Relaxed structures from a DFT study of the Σ25 (710)[001] symmetric tilt grain boundary in β-Sn

They can include metastable forms and reference structures, such as a clean host or a free molecule. Learned potentials proposed many of the starting structures, and made any amorphous part.

The cleaved cell (Sn162), relaxed in r2SCAN:
162
Lattice="6.3773 0 0 1.5943 20.8009 0 0 0 46.9091" pbc="T T F"
Sn 5.416 9.708 6.847
Sn 2.227 9.705 6.852
Sn 2.384 12.616 7.401
Sn 5.574 12.619 7.406
Sn 2.284 15.615 7.66
Sn 5.469 15.615 7.666
Sn 2.387 18.606 8.102
Sn 5.592 18.602 8.106
Sn 0.662 0.732 8.595
Sn 3.849 0.727 8.592
Sn 0.661 3.749 8.692
Sn 3.89 3.738 8.782
Sn 0.66 6.608 9.547
Sn 6.838 9.546 9.529
Sn 3.653 9.555 9.534
Sn 3.832 6.617 9.567
Sn 4.123 12.468 10.081
Sn 7.312 12.462 10.081
Sn 3.594 15.376 10.402
Sn 6.785 15.372 10.41
Sn 4.198 18.284 10.804
Sn 7.391 18.287 10.807
Sn 2.115 0.4 11.261
Sn 5.3 0.399 11.287
Sn 2.573 3.35 11.521
Sn 5.805 3.353 11.466
Sn 2.087 6.24 12.214
Sn 5.286 6.239 12.218
Sn 2.658 9.162 12.545
Sn 5.853 9.159 12.538
Sn 2.056 12.09 12.932
Sn 5.243 12.083 12.916
Sn 2.742 14.982 13.389
Sn 5.932 14.977 13.384
Sn 2.038 17.893 13.729
Sn 5.221 17.883 13.716
Sn 0.996 0.032 14.117
Sn 4.136 0.018 14.121
Sn 3.697 2.994 14.387
Sn 0.393 2.965 14.543
Sn 1.085 5.854 15.125
Sn 4.257 5.869 15.12
Sn 3.643 8.81 15.388
Sn 6.827 8.805 15.384
Sn 4.206 11.749 15.747
Sn 1.012 11.744 15.762
Sn 3.441 14.617 16.35
Sn 6.64 14.621 16.336
Sn 4.368 17.489 16.59
Sn 7.56 17.501 16.603
Sn 6.88 20.443 16.898
Sn 3.662 20.42 16.954
Sn 2.62 2.605 17.172
Sn 5.847 2.557 17.496
Sn 5.127 5.437 18.026
Sn 1.926 5.422 18.056
Sn 2.704 8.36 18.26
Sn 5.902 8.361 18.266
Sn 2.165 11.355 18.552
Sn 5.337 11.357 18.566
Sn 2.875 14.195 19.4
Sn 6.073 14.2 19.379
Sn 5.045 17.047 19.572
Sn 1.874 17.077 19.59
Sn 5.856 20.001 19.707
Sn 2.663 20.06 19.811
Sn 3.425 2.173 20.042
Sn 0.399 2.155 20.368
Sn 4.455 4.971 21.038
Sn 1.284 5.012 21.091
Sn 3.584 7.892 21.138
Sn 6.765 7.936 21.17
Sn 0.881 10.921 21.253
Sn 4.069 10.862 21.271
Sn 4.742 1.573 22.595
Sn 6.397 13.684 22.588
Sn 3.215 13.766 22.6
Sn 1.632 16.644 22.628
Sn 4.822 16.659 22.61
Sn 3.217 19.321 22.608
Sn 6.405 19.4 22.588
Sn 2.305 10.909 23.958
Sn 5.492 10.896 23.976
Sn 2.847 7.941 24.07
Sn 6.019 7.923 24.096
Sn 1.95 5.04 24.177
Sn 5.16 5.007 24.208
Sn 2.736 2.165 24.817
Sn 6.123 2.189 25.105
Sn 3.794 20.057 25.415
Sn 6.98 20.017 25.465
Sn 1.322 17.045 25.662
Sn 4.508 17.073 25.653
Sn 3.573 14.183 25.899
Sn 6.749 14.159 25.86
Sn 1.109 11.344 26.721
Sn 4.289 11.343 26.715
Sn 3.657 8.361 26.964
Sn 6.839 8.365 26.981
Sn 1.353 5.468 27.204
Sn 4.537 5.463 27.235
Sn 3.78 2.56 27.614
Sn 0.602 2.61 27.936
Sn 2.751 20.429 28.25
Sn 5.94 20.451 28.275
Sn 2.099 17.485 28.604
Sn 5.312 17.494 28.574
Sn 2.937 14.597 28.9
Sn 6.11 14.604 28.921
Sn 2.178 11.723 29.536
Sn 5.365 11.721 29.529
Sn 2.856 8.792 29.899
Sn 6.035 8.798 29.919
Sn 2.041 5.879 30.19
Sn 5.227 5.886 30.178
Sn 2.818 2.979 30.581
Sn 5.906 2.985 30.728
Sn 5.3 0.044 31.112
Sn 2.152 0.066 31.103
Sn 4.383 17.916 31.417
Sn 7.59 17.929 31.488
Sn 3.609 15.028 31.848
Sn 6.848 15.026 31.858
Sn 1.157 12.121 32.375
Sn 4.339 12.125 32.373
Sn 3.733 9.18 32.784
Sn 6.929 9.181 32.797
Sn 4.447 6.243 33.095
Sn 1.267 6.265 33.1
Sn 3.748 3.324 33.478
Sn 0.61 3.35 33.497
Sn 1.137 0.399 33.889
Sn 4.447 0.421 33.984
Sn 5.174 18.323 34.338
Sn 2.043 18.316 34.444
Sn 5.984 15.446 34.698
Sn 2.848 15.46 34.914
Sn 2.189 12.527 35.271
Sn 5.378 12.535 35.277
Sn 2.684 9.58 35.734
Sn 5.863 9.573 35.743
Sn 2.133 6.613 36.102
Sn 5.322 6.626 36.087
Sn 6.115 3.744 36.348
Sn 2.963 3.701 36.359
Sn 2.053 0.899 36.656
Sn 5.276 0.926 37.129
Sn 4.793 19.015 37.214
Sn 7.715 18.776 37.318
Sn 6.901 15.856 37.495
Sn 3.81 15.865 37.782
Sn 7.134 12.87 37.948
Sn 3.949 12.887 37.959
Sn 0.837 9.89 38.437
Sn 3.99 9.916 38.457
Sn 0.669 6.868 38.811
Sn 3.887 6.885 38.796
Sn 0.511 3.789 39.253
Sn 3.522 3.931 39.25
Sn 3.199 18.33 39.546
Sn 1.515 0.798 39.579
Sn 4.884 1.423 40.062
